Relaxed structures: P4/nmm NdOBr(001) on F-43m GaAs(100)

2 cells of NdOBr(001) on 2 of GaAs(100), with [1-10] along [001]; the film is strained by −1.3% and −1.3% in the plane and +2.6% along its normal. The learned potential PET-MAD placed the film on the substrate, for up to three pairs of terminations. DFT then relaxed up to 6 Å on each side of the interface, with the rest of the substrate held and the rest of the film rigid, and the same atoms of each slab alone.

The interface (16 As, 12 Br, 16 Ga, 12 Nd and 12 O atoms), relaxed in r2SCAN+rVV10:
68
Lattice="3.9949 3.9949 0 -3.9949 3.9949 0 0 0 57.6" pbc="T T F"
Ga -3.994 3.994 6.878
As -0.006 2.286 6.973
As -0.003 5.702 6.973
Ga 1.994 1.995 8.481
Ga 1.993 5.991 8.48
As -2 3.992 9.928
As 1.999 3.991 9.927
Ga 0 0 11.336
Ga 0 3.995 11.336
As 0 1.998 12.748
As 0 5.992 12.748
Ga -1.998 1.998 14.161
Ga 1.998 1.998 14.161
As -1.998 3.995 15.573
As 1.997 3.995 15.573
Ga 0 0 16.986
Ga 0 3.995 16.986
As 0 1.998 18.398
As 0 5.992 18.398
Ga -1.998 1.998 19.81
Ga 1.998 1.998 19.81
As -1.998 3.995 21.223
As 1.997 3.995 21.223
Ga 0 0.001 22.639
Ga 0 3.996 22.628
As 0 2.006 24.039
As 0 5.986 24.039
Ga -1.998 1.999 25.47
Ga 1.997 2 25.47
As -2.287 3.997 26.959
As 2.286 3.997 26.961
Ga -0.001 3.998 27.214
Br 0 2.037 29.545
Br 0 5.962 29.545
Nd -1.993 4 31.094
Nd 1.994 4 31.094
O 0 0.006 32.282
O -1.997 2.003 32.293
O 1.998 2.003 32.293
O 0 4 32.302
Nd 0 2.001 33.497
Nd 0 6 33.497
Br -1.997 4.001 35.039
Br 1.998 4.001 35.039
Br 0 2.003 37.233
Br 0 5.998 37.233
Nd -1.997 4 38.779
Nd 1.998 4 38.779
O 0 0.006 39.983
O -1.997 2.003 39.984
O 1.998 2.003 39.984
O 0 4.002 39.983
Nd 0 2.003 41.188
Nd 0 5.998 41.188
Br -1.997 4.001 42.733
Br 1.998 4.001 42.733
Br 0 2.003 44.927
Br 0 5.998 44.927
Nd -1.999 4.002 46.491
Nd 1.996 4.002 46.491
O 0.005 0.009 47.752
O -1.994 2.006 47.754
O 2.001 2.006 47.754
O 0.005 4.004 47.752
Nd -0.001 2.006 49.013
Nd -0.001 6.001 49.013
Br -1.999 4.005 50.658
Br 1.996 4.005 50.658

The strained slab of P4/nmm NdOBr(001) alone (12 Br, 12 Nd and 12 O atoms), relaxed in r2SCAN+rVV10:
36
Lattice="3.9949 3.9949 0 -3.9949 3.9949 0 0 0 34.56" pbc="T T F"
Br 0 2.006 6.751
Br 0 6.001 6.751
Nd -1.997 4.003 8.378
Nd 1.998 4.003 8.378
O 0.001 0.008 9.577
O -1.997 2.006 9.577
O 1.998 2.006 9.577
O 0.001 4.003 9.577
Nd 0.001 2.006 10.781
Nd 0.001 6.001 10.781
Br -1.997 4.003 12.336
Br 1.998 4.003 12.336
Br 0 2.006 14.531
Br 0 6.001 14.531
Nd -1.997 4.003 16.077
Nd 1.998 4.003 16.077
O 0 0.009 17.28
O -1.997 2.005 17.282
O 1.998 2.005 17.282
O 0 4.004 17.28
Nd 0 2.006 18.485
Nd 0 6.001 18.485
Br -1.997 4.003 20.031
Br 1.998 4.003 20.031
Br 0 2.006 22.225
Br 0 6.001 22.225
Nd -1.999 4.004 23.789
Nd 1.996 4.004 23.789
O 0.005 0.012 25.05
O 0.005 4.007 25.05
O -1.994 2.008 25.052
O 2.001 2.008 25.052
Nd -0.001 2.008 26.31
Nd -0.001 6.003 26.31
Br -1.999 4.008 27.956
Br 1.996 4.008 27.956

The interface (16 As, 12 Br, 16 Ga, 12 Nd and 12 O atoms), relaxed in r2SCAN+rVV10:
68
Lattice="3.9949 3.9949 0 -3.9949 3.9949 0 0 0 60.48" pbc="T T F"
As 0.002 5.972 6.706
Ga -1.498 5.989 8.491
Ga 1.494 5.989 8.498
As -1.999 3.994 9.818
As 1.998 3.991 9.819
Ga 0 0.022 11.251
Ga -0.001 3.974 11.25
As 0 1.998 12.666
As 0 5.992 12.666
Ga -1.998 1.998 14.078
Ga 1.998 1.998 14.078
As -1.998 3.995 15.491
As 1.997 3.995 15.491
Ga 0 0 16.903
Ga 0 3.995 16.903
As 0 1.998 18.316
As 0 5.992 18.316
Ga -1.998 1.998 19.728
Ga 1.998 1.998 19.728
As -1.998 3.995 21.14
As 1.997 3.995 21.14
Ga 0 0 22.553
Ga 0 3.995 22.553
As -0.029 1.998 23.977
As 0.026 5.992 23.955
Ga -1.983 5.992 25.319
Ga 1.973 5.992 25.442
As 2.06 3.928 26.813
As -1.934 4.06 26.813
Ga 0.07 0.483 28.159
Ga 0.07 3.509 28.159
As -0.637 1.996 29.788
Br -2.041 4.003 32.486
Br 1.954 3.979 32.486
Nd -0.039 1.993 34.092
Nd -0.04 5.988 34.106
O 1.957 1.993 35.3
O -0.039 3.99 35.298
O 3.956 3.991 35.298
O 1.959 5.988 35.297
Nd -2.037 3.991 36.501
Nd 1.958 3.991 36.501
Br -0.038 1.993 38.047
Br -0.039 5.988 38.047
Br -2.036 3.991 40.242
Br 1.959 3.991 40.242
Nd -0.039 1.993 41.788
Nd -0.039 5.988 41.788
O 1.959 1.994 42.992
O -0.039 3.99 42.993
O 3.957 3.99 42.993
O 1.959 5.989 42.992
Nd -2.036 3.991 44.196
Nd 1.959 3.991 44.196
Br -0.038 1.993 45.742
Br -0.039 5.988 45.742
Br -2.036 3.991 47.936
Br 1.959 3.991 47.936
Nd -0.04 1.994 49.5
Nd -0.04 5.989 49.5
O 1.964 1.997 50.761
O -0.036 3.994 50.763
O 3.959 3.994 50.763
O 1.964 5.992 50.761
Nd -2.037 3.993 52.021
Nd 1.958 3.993 52.021
Br -0.041 1.998 53.667
Br -0.041 5.993 53.667
